Relaxed structures: P41212 Ti5Si4(001) on Pm-3m BaSnO3(100)

2 cells of Ti5Si4(001) on 5 of BaSnO3(100), with [1-10] along [012]; the film is strained by −2.4% and −2.4% in the plane and +1.3% along its normal. The learned potential PET-MAD placed the film on the substrate, for up to three pairs of terminations. DFT then relaxed up to 6 Å on each side of the interface, with the rest of the substrate held and the rest of the film rigid, and the same atoms of each slab alone.

The interface (25 Ba, 75 O, 32 Si, 25 Sn and 40 Ti atoms), relaxed in r2SCAN+rVV10:
197
Lattice="4.1233 8.2465 0 -8.2465 4.1233 0 0 0 46.08" pbc="T T F"
O -2.065 2.06 6.935
O -6.188 6.183 6.935
O -2.065 6.183 6.935
O 2.059 6.183 6.935
O -2.065 10.307 6.935
Ba -8.245 4.122 7.059
Ba -4.122 4.122 7.059
Ba 0.001 4.122 7.059
Ba -4.122 8.245 7.059
Ba 0.001 8.245 7.059
Sn -2.063 2.059 8.974
O 0 2.06 8.995
O -6.184 4.122 8.995
O -2.061 4.122 8.995
Sn -6.186 6.183 8.974
O -4.123 6.183 8.995
Sn -2.063 6.183 8.974
O 0 6.183 8.995
Sn 2.061 6.183 8.974
O -6.184 8.245 8.995
O -2.061 8.245 8.995
O 2.062 8.245 8.995
O -4.123 10.307 8.995
Sn -2.063 10.306 8.974
O 0 10.307 8.995
O -2.063 2.062 11.044
O -6.186 6.185 11.044
O -2.063 6.185 11.044
O 2.061 6.185 11.044
O -2.063 10.309 11.044
Ba -4.126 4.12 11.073
Ba -0.003 4.12 11.073
Ba -4.126 8.244 11.073
Ba -0.002 8.244 11.073
Ba 4.121 8.244 11.073
O -4.123 2.062 13.108
Sn -2.062 2.062 13.108
O 0 2.062 13.108
O -6.185 4.123 13.108
O -2.062 4.123 13.108
O 2.062 4.123 13.108
Sn -6.185 6.185 13.108
O -4.123 6.185 13.108
Sn -2.062 6.185 13.108
O 0 6.185 13.108
Sn 2.062 6.185 13.108
O -2.062 8.247 13.108
O 2.062 8.246 13.108
O -4.123 10.308 13.108
Sn -2.062 10.308 13.108
Ba 0 0 15.169
O -2.062 2.062 15.169
Ba -4.123 4.123 15.169
Ba 0 4.123 15.169
O -6.185 6.185 15.169
O -2.062 6.185 15.169
O 2.062 6.185 15.169
Ba -4.123 8.246 15.169
Ba 0 8.246 15.169
O -2.062 10.308 15.169
O -4.123 2.062 17.231
Sn -2.062 2.062 17.231
O 0 2.062 17.231
O -6.185 4.123 17.231
O -2.062 4.123 17.231
O 2.062 4.123 17.231
Sn -6.185 6.185 17.231
O -4.123 6.185 17.231
Sn -2.062 6.185 17.231
O 0 6.185 17.231
Sn 2.062 6.185 17.231
O -2.062 8.247 17.231
O 2.062 8.246 17.231
O -4.123 10.308 17.231
Sn -2.062 10.308 17.231
Ba 0 0 19.293
O -2.062 2.062 19.293
Ba -4.123 4.123 19.293
Ba 0 4.123 19.293
O -6.185 6.185 19.293
O -2.062 6.185 19.293
O 2.062 6.185 19.293
Ba -4.123 8.246 19.293
Ba 0 8.246 19.293
O -2.062 10.308 19.293
O -4.131 2.073 21.344
O -6.202 4.132 21.3
O -2.027 4.126 21.313
O 2.009 4.119 21.313
Sn -6.165 6.17 21.342
O -4.099 6.203 21.324
Sn -2.054 6.202 21.331
O -0.025 2.02 21.416
Sn -2.085 2.081 21.366
O 0.008 6.235 21.377
Sn 2.053 6.166 21.366
O 2.069 8.248 21.432
O -2.054 8.267 21.44
O -4.143 10.282 21.363
Sn -2.081 10.333 21.373
Ba -0.015 4.008 23.237
O -2.092 6.031 23.36
O -6.046 6.224 23.368
Ba 4.03 8.177 23.385
Ba 0.045 8.453 23.366
O -2.061 10.528 23.44
O -2.264 2.184 23.522
Ba -4.137 4.165 23.492
O 2.149 6.066 23.482
Ba -4.165 8.184 23.469
O -0.034 2.04 24.937
O -1.951 8.34 25.059
Sn -1.722 6.367 25.314
Sn -6.394 5.88 25.533
Sn 1.409 5.909 25.476
Sn -1.827 2.304 25.7
O -3.755 6.183 25.721
O 1.923 7.966 25.689
Sn -2.186 10.286 25.659
O -6.21 7.961 25.839
O -4.337 2.409 25.947
O -1.713 4.383 25.855
O -5.085 9.953 26.7
O -7.677 4.587 27.276
Si -4.31 6.049 27.303
O -1.336 6.561 27.275
Si 1.621 8.239 27.331
Ti -3.609 2.166 27.722
Ti -5.488 8.347 27.739
Ti -4.108 11.16 27.841
Ti -1.96 4.846 27.926
Ti -6.746 5.454 28.638
Ti -0.603 7.565 28.663
Si -1.174 2.631 28.819
Si -3.13 8.876 28.816
Si -4.376 4.301 28.932
Si 1.679 6.351 29.056
Ti 0.35 4.414 29.57
Ti -1.666 10.672 29.62
Ti -3.735 6.612 29.662
Ti 2.449 8.6 29.68
Si -7.676 3.838 30.333
Si -1.511 5.883 30.325
Si -5.993 7.268 30.334
Si 0.205 9.341 30.352
Ti -2.757 3.51 30.804
Ti -4.795 9.69 30.765
Ti -0.017 2.11 31.116
Ti -2.072 8.311 31.125
Ti -5.561 4.934 31.568
Ti 0.606 6.984 31.566
Si -0.614 4.475 31.953
Si -2.681 10.667 31.964
Si -2.295 1.184 32.084
Si -4.348 7.379 32.064
Ti 1.628 3.897 32.713
Ti -2.473 5.984 32.677
Ti 3.708 8.048 32.676
Ti -0.439 10.085 32.712
Si -3.884 4.075 33.305
Si 2.301 6.136 33.305
Si -7.211 5.729 33.459
Si -1.026 7.79 33.459
Ti -1.434 2.854 33.833
Ti -3.496 9.039 33.833
Ti -6.274 3.481 34.226
Ti -0.089 5.543 34.226
Ti -4.921 6.181 34.635
Ti 1.264 8.243 34.635
Si -2.481 4.968 34.993
Si -4.542 11.153 34.993
Si 0.899 3.27 35.142
Si -1.163 9.455 35.142
Ti -3.941 3.121 35.748
Ti 2.244 5.183 35.748
Ti 0.185 1.001 35.801
Ti -1.876 7.186 35.801
Si -2.057 1.683 36.421
Si -4.119 7.868 36.421
Si -5.763 4.56 36.538
Si 0.422 6.622 36.538
Ti -0.83 4.143 36.757
Ti -2.892 10.328 36.757
Ti -3.536 5.51 37.324
Ti 2.649 7.571 37.324
Ti -6.246 6.879 37.636
Ti -0.061 8.941 37.636
Si -2.835 3.157 38.155
Si -7.424 4.252 38.231
Si -1.239 6.314 38.231
Si -4.897 9.342 38.155
Ti -1.035 1.596 38.791
Ti -3.097 7.781 38.791
Ti -5.07 3.795 38.855
Ti 1.115 5.857 38.855
Si 0.117 3.685 39.17
Si -1.945 9.87 39.17

The strained slab of P41212 Ti5Si4(001) alone (32 Si and 40 Ti atoms), relaxed in r2SCAN+rVV10:
72
Lattice="4.1233 8.2465 0 -8.2465 4.1233 0 0 0 25.6" pbc="T T F"
Si -4.465 5.858 6.85
Si 1.72 7.92 6.85
Ti -3.443 2.09 7.62
Ti -2.159 4.87 7.584
Ti -5.505 8.275 7.62
Ti -4.22 11.055 7.584
Si -1.06 2.658 8.255
Ti -6.733 5.629 8.334
Ti -0.548 7.69 8.334
Si -3.122 8.842 8.255
Si -4.462 4.29 8.594
Si 1.723 6.352 8.594
Ti 0.349 4.457 9.202
Ti -1.712 10.642 9.202
Ti -3.752 6.614 9.253
Ti 2.433 8.676 9.253
Si -7.699 3.864 9.858
Si -1.514 5.926 9.858
Si -5.991 7.317 9.979
Si 0.194 9.378 9.979
Ti -2.724 3.525 10.347
Ti -4.786 9.71 10.347
Ti -0.02 2.154 10.724
Ti -2.082 8.339 10.724
Ti -5.589 4.944 11.145
Ti 0.596 7.005 11.145
Si -0.627 4.517 11.546
Si -2.688 10.702 11.546
Si -2.293 1.215 11.689
Si -4.355 7.4 11.689
Ti 1.618 3.942 12.318
Ti -2.473 6.015 12.26
Ti 3.712 8.076 12.26
Ti -0.443 10.127 12.318
Si -3.891 4.114 12.899
Si 2.294 6.176 12.899
Si -7.217 5.768 13.053
Si -1.032 7.829 13.053
Ti -1.441 2.893 13.426
Ti -3.502 9.078 13.426
Ti -6.28 3.52 13.82
Ti -0.095 5.582 13.82
Ti -4.927 6.221 14.228
Ti 1.258 8.282 14.228
Si -2.487 5.007 14.587
Si -4.549 11.192 14.587
Si 0.892 3.309 14.735
Si -1.17 9.494 14.735
Ti -3.947 3.16 15.341
Ti 2.237 5.222 15.341
Ti 0.179 1.04 15.394
Ti -1.883 7.225 15.394
Si -2.064 1.722 16.015
Si -4.125 7.907 16.015
Si -5.769 4.599 16.132
Si 0.416 6.661 16.132
Ti -0.837 4.182 16.35
Ti -2.898 10.367 16.35
Ti -3.542 5.549 16.918
Ti 2.643 7.61 16.918
Ti -6.252 6.918 17.23
Ti -0.067 8.98 17.23
Si -2.841 3.196 17.749
Si -4.903 9.381 17.749
Si -7.431 4.291 17.825
Si -1.246 6.353 17.825
Ti -1.042 1.635 18.385
Ti -5.077 3.834 18.449
Ti 1.108 5.896 18.449
Ti -3.103 7.82 18.385
Si 0.11 3.724 18.763
Si -1.952 9.909 18.763

The interface (25 Ba, 75 O, 32 Si, 25 Sn and 40 Ti atoms), relaxed in r2SCAN+rVV10:
197
Lattice="4.1233 8.2465 0 -8.2465 4.1233 0 0 0 46.08" pbc="T T F"
O -2.065 2.06 6.844
O -6.188 6.183 6.844
O -2.065 6.183 6.844
O 2.059 6.183 6.844
O -2.065 10.307 6.844
Ba -8.245 4.122 6.968
Ba -4.122 4.122 6.968
Ba 0.001 4.122 6.968
Ba -4.122 8.245 6.968
Ba 0.001 8.245 6.968
Sn -2.063 2.059 8.883
O 0 2.06 8.904
O -6.184 4.122 8.905
O -2.061 4.122 8.905
Sn -6.186 6.183 8.883
O -4.123 6.183 8.904
Sn -2.063 6.183 8.883
O 0 6.183 8.904
Sn 2.061 6.183 8.883
O -6.184 8.245 8.905
O -2.061 8.245 8.905
O 2.062 8.245 8.905
O -4.123 10.307 8.904
Sn -2.063 10.306 8.883
O 0 10.307 8.904
O -2.063 2.062 10.954
Ba -4.126 4.12 10.983
Ba -0.003 4.12 10.983
O -6.186 6.185 10.954
O -2.063 6.185 10.954
O 2.061 6.185 10.954
Ba -4.126 8.244 10.983
Ba -0.002 8.244 10.983
Ba 4.121 8.244 10.983
O -2.063 10.309 10.954
O -4.123 2.062 13.017
Sn -2.062 2.062 13.017
O 0 2.062 13.017
O -6.185 4.123 13.017
O -2.062 4.123 13.017
O 2.062 4.123 13.017
Sn -6.185 6.185 13.017
O -4.123 6.185 13.017
Sn -2.062 6.185 13.017
O 0 6.185 13.017
Sn 2.062 6.185 13.017
O -2.062 8.247 13.017
O 2.062 8.246 13.017
O -4.123 10.308 13.017
Sn -2.062 10.308 13.017
Ba 0 0 15.079
O -2.062 2.062 15.079
Ba -4.123 4.123 15.079
Ba 0 4.123 15.079
O -6.185 6.185 15.079
O -2.062 6.185 15.079
O 2.062 6.185 15.079
Ba -4.123 8.246 15.079
Ba 0 8.246 15.079
O -2.062 10.308 15.079
O -4.123 2.062 17.14
Sn -2.062 2.062 17.14
O 0 2.062 17.14
O -6.185 4.123 17.14
O -2.062 4.123 17.14
O 2.062 4.123 17.14
Sn -6.185 6.185 17.14
O -4.123 6.185 17.14
Sn -2.062 6.185 17.14
O 0 6.185 17.14
Sn 2.062 6.185 17.14
O -2.062 8.247 17.14
O 2.062 8.246 17.14
O -4.123 10.308 17.14
Sn -2.062 10.308 17.14
Ba 0 0 19.202
O -2.062 2.062 19.202
Ba -4.123 4.123 19.202
Ba 0 4.123 19.202
O -6.185 6.185 19.202
O -2.062 6.185 19.202
O 2.062 6.185 19.202
Ba -4.123 8.246 19.202
Ba 0 8.246 19.202
O -2.062 10.308 19.202
O -0.019 2.057 21.194
O -6.178 4.099 21.211
O -2.039 4.134 21.218
O 2.026 4.154 21.206
Sn -6.185 6.179 21.214
O -4.098 6.203 21.184
Sn -2.074 2.082 21.257
Sn -2.054 6.174 21.297
Sn 2.082 6.185 21.293
O 2.06 8.229 21.32
O -4.117 10.283 21.268
Sn -2.09 10.319 21.286
O -0.035 10.31 21.28
O 0.01 6.241 21.384
O -2.061 8.261 21.403
O -6.141 6.199 23.18
Ba 0.055 0.173 23.3
O -2.102 2.114 23.302
Ba 0.068 4.019 23.254
Ba -4.219 4.197 23.327
Ba -4.243 8.05 23.277
Ba 0.031 8.381 23.272
O -2.261 6.011 23.379
O 2.303 6.003 23.444
O -2.098 10.548 23.486
O 0.006 6.263 24.831
O -2.178 8.297 24.973
O 0.143 2.217 25.216
Sn -1.879 6.362 25.434
O 2.393 8.285 25.412
Sn 1.856 6.178 25.451
Sn -2.342 10.187 25.506
Sn -1.887 2.123 25.558
O -4.769 5.521 25.63
O -7.309 3.775 25.804
O 1.837 4.101 26.241
O -0.577 10.386 26.322
Sn -6.624 6.066 26.534
Ti 3.553 7.562 26.953
O -3.784 9.842 26.978
Ti -3.741 5.383 27.125
O -2.829 3.799 27.383
Ti 1.734 4.737 28.02
Ti -4.321 2.666 28.059
Si -1.814 1.235 28.305
Si -4.01 7.472 28.402
Si -0.578 5.869 28.462
Si -6.67 3.774 28.722
Ti -1.551 3.685 28.946
Ti -3.41 9.818 28.902
Ti 0.694 7.809 29.126
Ti -5.573 5.797 29.192
Si 0.812 3.121 29.751
Si 2.636 6.439 29.785
Si -1.15 9.241 29.798
Si -3.678 4.379 29.96
Ti -2.292 6.753 30.238
Ti -0.25 0.571 30.282
Ti -3.004 1.952 30.601
Ti -5.091 8.155 30.601
Ti 0.509 5.387 31.075
Ti -5.687 3.269 31.168
Si -0.804 2.923 31.411
Si -2.824 9.063 31.426
Si 1.726 7.81 31.538
Si -4.508 5.773 31.609
Ti -6.751 6.464 32.136
Ti -0.508 8.499 32.144
Ti -2.594 4.353 32.232
Ti -4.631 10.517 32.178
Si -7.405 4.179 32.793
Si -1.2 6.237 32.783
Si -4.032 2.483 32.941
Si 2.135 4.566 32.926
Ti -1.59 1.269 33.314
Ti -3.652 7.454 33.314
Ti -0.248 3.952 33.717
Ti -2.31 10.137 33.717
Ti -5.078 4.607 34.114
Ti 1.107 6.669 34.114
Si 0.712 1.701 34.481
Si -1.349 7.886 34.481
Si -2.641 3.367 34.648
Si -4.703 9.552 34.648
Ti -1.934 5.594 35.206
Ti -6.098 7.634 35.249
Ti 0.087 9.695 35.249
Ti -3.996 11.779 35.206
Si -4.215 6.258 35.877
Si 1.97 8.319 35.877
Si -5.875 2.969 35.994
Si 0.31 5.031 35.994
Ti -0.9 2.523 36.327
Ti -2.962 8.708 36.327
Ti -6.484 5.318 36.78
Ti -0.299 7.38 36.78
Ti -3.786 3.974 37.294
Ti 2.399 6.035 37.294
Si 1.204 3.61 37.615
Si -2.564 6.363 37.555
Si 3.621 8.424 37.555
Si -0.857 9.795 37.615
Ti -4.823 7.016 38.299
Ti 1.362 9.078 38.299
Ti -0.685 5.036 38.359
Ti -2.746 11.221 38.359
Si -1.927 3.026 38.874
Si -3.988 9.211 38.874
Ti 0.337 1.883 39.15
Ti -1.725 8.068 39.15
Si -5.603 4.886 39.247
Si 0.582 6.947 39.247

The strained slab of P41212 Ti5Si4(001) alone (32 Si and 40 Ti atoms), relaxed in r2SCAN+rVV10:
72
Lattice="4.1233 8.2465 0 -8.2465 4.1233 0 0 0 25.6" pbc="T T F"
Ti -3.086 5.449 6.997
Ti 3.099 7.51 6.997
Si -2.181 1.471 7.432
Si -4.243 7.656 7.432
Ti -4.448 2.786 7.613
Ti 1.737 4.848 7.613
Si -6.819 3.826 7.71
Si -0.634 5.888 7.71
Ti -1.445 3.651 8.361
Ti -3.506 9.836 8.361
Ti -5.542 5.761 8.468
Ti 0.643 7.822 8.468
Si 0.856 3.08 9.137
Si -1.206 9.265 9.137
Si -3.592 4.428 9.23
Si 2.593 6.49 9.23
Ti -0.373 0.633 9.428
Ti -2.435 6.818 9.428
Ti -3.06 1.981 9.958
Ti -5.121 8.166 9.958
Ti -5.713 3.332 10.401
Ti 0.472 5.393 10.401
Si -0.815 2.914 10.757
Si -2.876 9.099 10.757
Si -4.509 5.791 10.902
Si 1.676 7.853 10.902
Ti -6.754 6.464 11.49
Ti -0.569 8.525 11.49
Ti -2.612 4.368 11.564
Ti -4.674 10.553 11.564
Si -7.41 4.19 12.126
Si -1.225 6.252 12.126
Si -4.084 2.517 12.272
Si 2.101 4.578 12.272
Ti -1.628 1.29 12.655
Ti -3.69 7.475 12.655
Ti -0.286 3.973 13.059
Ti -2.348 10.158 13.059
Ti -5.116 4.628 13.456
Ti 1.069 6.69 13.456
Si 0.675 1.722 13.822
Si -1.387 7.907 13.822
Si -2.679 3.388 13.989
Si -4.741 9.573 13.989
Ti -1.972 5.615 14.547
Ti -4.034 11.8 14.547
Ti -6.136 7.655 14.591
Ti 0.049 9.716 14.591
Si -4.253 6.279 15.218
Si 1.932 8.34 15.218
Si -5.912 2.99 15.335
Si 0.272 5.052 15.335
Ti -0.938 2.544 15.669
Ti -2.999 8.729 15.669
Ti -6.522 5.339 16.121
Ti -0.337 7.401 16.121
Ti -3.824 3.995 16.636
Ti 2.361 6.056 16.636
Si -2.601 6.384 16.897
Si 3.583 8.445 16.897
Si 1.167 3.631 16.956
Si -0.895 9.816 16.956
Ti -4.861 7.037 17.64
Ti 1.324 9.099 17.64
Ti -0.723 5.057 17.701
Ti -2.784 11.242 17.701
Si -1.964 3.047 18.215
Si -4.026 9.232 18.215
Ti 0.299 1.904 18.491
Ti -1.762 8.089 18.491
Si -5.641 4.907 18.588
Si 0.544 6.968 18.588

The interface (25 Ba, 75 O, 32 Si, 25 Sn and 40 Ti atoms), relaxed in r2SCAN+rVV10:
197
Lattice="4.1233 8.2465 0 -8.2465 4.1233 0 0 0 46.08" pbc="T T F"
O -2.065 2.06 7.033
O -6.188 6.183 7.033
O -2.065 6.183 7.033
O 2.059 6.183 7.033
O -2.065 10.307 7.033
Ba -8.245 4.122 7.157
Ba -4.122 4.122 7.157
Ba 0.001 4.122 7.157
Ba -4.122 8.245 7.157
Ba 0.001 8.245 7.157
Sn -2.063 2.059 9.072
O 0 2.06 9.094
O -6.184 4.122 9.094
O -2.061 4.122 9.094
Sn -6.186 6.183 9.072
O -4.123 6.183 9.094
Sn -2.063 6.183 9.072
O 0 6.183 9.094
Sn 2.061 6.183 9.072
O -6.184 8.245 9.094
O -2.061 8.245 9.094
O 2.062 8.245 9.094
O -4.123 10.307 9.094
Sn -2.063 10.306 9.072
O 0 10.307 9.094
O -2.063 2.062 11.143
O -6.186 6.185 11.143
O -2.063 6.185 11.143
O 2.061 6.185 11.143
O -2.063 10.309 11.143
Ba -4.126 4.12 11.172
Ba -0.003 4.12 11.172
Ba -4.126 8.244 11.172
Ba -0.002 8.244 11.172
Ba 4.121 8.244 11.172
O -4.123 2.062 13.206
Sn -2.062 2.062 13.206
O 0 2.062 13.206
O -6.185 4.123 13.206
O -2.062 4.123 13.206
O 2.062 4.123 13.206
Sn -6.185 6.185 13.206
O -4.123 6.185 13.206
Sn -2.062 6.185 13.206
O 0 6.185 13.206
Sn 2.062 6.185 13.206
O -2.062 8.247 13.206
O 2.062 8.246 13.206
O -4.123 10.308 13.206
Sn -2.062 10.308 13.206
Ba 0 0 15.268
O -2.062 2.062 15.268
Ba -4.123 4.123 15.268
Ba 0 4.123 15.268
O -6.185 6.185 15.268
O -2.062 6.185 15.268
O 2.062 6.185 15.268
Ba -4.123 8.246 15.268
Ba 0 8.246 15.268
O -2.062 10.308 15.268
O -4.123 2.062 17.33
Sn -2.062 2.062 17.33
O 0 2.062 17.33
O -6.185 4.123 17.33
O -2.062 4.123 17.33
O 2.062 4.123 17.33
Sn -6.185 6.185 17.33
O -4.123 6.185 17.33
Sn -2.062 6.185 17.33
O 0 6.185 17.33
Sn 2.062 6.185 17.33
O -2.062 8.247 17.33
O 2.062 8.246 17.33
O -4.123 10.308 17.33
Sn -2.062 10.308 17.33
Ba 0 0 19.391
O -2.062 2.062 19.391
Ba -4.123 4.123 19.391
Ba 0 4.123 19.391
O -6.185 6.185 19.391
O -2.062 6.185 19.391
O 2.062 6.185 19.391
Ba -4.123 8.246 19.391
Ba 0 8.246 19.391
O -2.062 10.308 19.391
O -4.122 2.076 21.325
O -6.233 4.088 21.434
Sn -6.209 6.166 21.445
O -4.127 6.162 21.41
O -2.048 8.244 21.399
O 2.095 8.249 21.406
Sn -2.085 2.069 21.46
O -0.027 2.096 21.477
O -2.076 4.153 21.505
Sn -2.073 6.205 21.456
O -0.003 6.208 21.451
Sn 2.081 6.198 21.462
O -6.181 8.25 21.456
O -4.089 10.259 21.489
Sn -2.021 10.282 21.463
Ba 0.006 4.271 23.408
Ba -4.144 8.179 23.383
Ba -4.127 12.289 23.435
O -2.381 1.977 23.497
Ba -4.186 4.143 23.478
O -6.088 6.018 23.462
O 2.05 6.337 23.541
Ba 0.059 8.16 23.517
O -2.092 6.438 23.609
O -1.731 10.205 23.609
O -0.106 2.036 24.887
O -6.164 8.224 25.021
O -2.125 4.205 25.096
O -3.932 10.158 25.086
Sn -1.956 2.279 25.484
Sn -6.482 6.321 25.48
O -6.224 4.085 25.627
O 0.074 5.984 25.66
Sn 2.351 5.976 25.685
Sn -2.134 6.089 25.7
O -4.316 6.165 25.67
O 1.803 8.421 25.702
Sn -2.025 10.244 25.701
O -4.038 2.414 26.255
O -1.068 8.478 26.284
Ti 0.661 8.841 27.112
Si -6.178 4.223 27.357
Si 0.108 5.984 27.378
Ti -4.658 6.697 27.457
Si -3.767 8.971 27.961
Si -1.657 2.66 28.1
Ti -1.785 7.559 28.094
Ti -3.945 3.38 28.21
Ti 0.487 1.661 28.3
Ti 2.334 5.715 28.498
Si 2.932 8.064 28.923
Si -3.119 5.632 29.08
Si -6.442 7.542 29.21
Si -0.546 9.488 29.252
Ti -2.816 10.886 29.262
Ti -0.673 4.567 29.511
Ti -5.554 5.21 29.833
Ti 0.592 7.274 29.786
Ti -2.303 1.682 30.408
Ti -4.187 7.821 30.429
Si -7.938 4.667 30.635
Si -1.731 6.662 30.664
Si -4.687 2.957 30.794
Si 1.583 5.031 30.88
Ti -3.259 4.809 31.448
Ti 2.955 6.947 31.355
Ti 0.911 2.752 31.51
Ti -1.203 8.91 31.548
Si -1.35 3.401 32.039
Si -3.443 9.606 32.071
Si -5.081 6.219 32.212
Si 1.093 8.276 32.202
Ti -6.331 3.796 32.565
Ti -0.131 5.844 32.593
Ti -0.746 1.006 32.989
Ti -2.808 7.191 32.989
Ti -3.459 2.365 33.384
Ti -5.52 8.55 33.384
Si -2.225 4.815 33.763
Si -4.287 11 33.763
Si -6.726 6.094 33.918
Si -0.541 8.156 33.918
Ti -0.379 3.331 34.463
Ti -4.46 5.408 34.534
Ti 1.725 7.47 34.534
Ti -2.441 9.516 34.463
Si -5.149 3.177 35.124
Si 1.036 5.239 35.124
Si -1.834 1.538 35.267
Si -3.896 7.723 35.267
Ti -7.615 4.403 35.628
Ti -1.43 6.465 35.628
Ti -2.777 3.775 36.07
Ti -4.838 9.96 36.07
Ti -6.184 7.284 36.546
Ti 0.001 9.346 36.546
Si -0.345 4.325 36.791
Si -2.406 10.51 36.791
Si -3.734 6.046 36.898
Si 2.451 8.107 36.898
Ti -1.082 2.158 37.636
Ti -5.162 4.183 37.557
Ti 1.023 6.245 37.557
Ti -3.144 8.342 37.636
Si -7.109 5.488 38.258
Si -0.924 7.55 38.258
Ti -1.966 5.175 38.43
Ti -4.028 11.36 38.43
Si -3.287 2.886 38.563
Si -5.349 9.071 38.563
Ti 0.683 3.801 39.026
Ti -1.379 9.986 39.026

The strained slab of P41212 Ti5Si4(001) alone (32 Si and 40 Ti atoms), relaxed in r2SCAN+rVV10:
72
Lattice="4.1233 8.2465 0 -8.2465 4.1233 0 0 0 25.6" pbc="T T F"
Si -6.001 4.377 6.937
Si 0.184 6.439 6.937
Ti -4.875 6.695 7.095
Ti 1.31 8.757 7.095
Si -1.666 2.778 7.343
Si -3.728 8.963 7.343
Ti 0.363 1.544 7.862
Ti -3.87 3.62 7.924
Ti 2.315 5.682 7.924
Ti -1.699 7.729 7.862
Si -3.127 5.837 8.619
Si 3.058 7.898 8.619
Si 1.669 3.425 8.707
Si -0.392 9.61 8.707
Ti -0.701 4.646 8.927
Ti -2.763 10.831 8.927
Ti -5.542 5.277 9.451
Ti 0.643 7.339 9.451
Ti -2.17 1.73 9.929
Ti -4.232 7.915 9.929
Si -7.902 4.667 10.242
Si -1.718 6.729 10.242
Si -4.613 3.001 10.372
Si 1.571 5.063 10.372
Ti -3.222 4.876 10.992
Ti 2.963 6.938 10.992
Ti 0.916 2.781 11.054
Ti -1.145 8.966 11.054
Si -1.319 3.47 11.599
Si -3.381 9.655 11.599
Si -5.046 6.298 11.768
Si 1.139 8.359 11.768
Ti -6.274 3.851 12.134
Ti -0.089 5.913 12.134
Ti -0.707 1.068 12.549
Ti -2.769 7.253 12.549
Ti -3.42 2.427 12.944
Ti -5.481 8.612 12.944
Si -2.186 4.877 13.323
Si -4.248 11.062 13.323
Si -6.687 6.156 13.478
Si -0.503 8.217 13.478
Ti -0.34 3.393 14.023
Ti -2.402 9.578 14.023
Ti -4.421 5.47 14.095
Ti 1.764 7.531 14.095
Si -5.11 3.239 14.684
Si 1.075 5.301 14.684
Si -1.795 1.6 14.827
Si -3.857 7.785 14.827
Ti -7.576 4.465 15.188
Ti -1.391 6.526 15.188
Ti -2.738 3.837 15.63
Ti -4.8 10.022 15.63
Ti -6.145 7.346 16.106
Ti 0.04 9.407 16.106
Si -0.306 4.387 16.351
Si -2.367 10.572 16.351
Si -3.695 6.108 16.458
Si 2.49 8.169 16.458
Ti -5.123 4.245 17.117
Ti 1.062 6.306 17.117
Ti -1.043 2.219 17.196
Ti -3.105 8.404 17.196
Si -7.07 5.55 17.818
Si -0.885 7.611 17.818
Ti -1.927 5.236 17.99
Ti -3.989 11.421 17.99
Si -3.248 2.948 18.123
Si -5.31 9.133 18.123
Ti 0.722 3.863 18.586
Ti -1.34 10.047 18.586
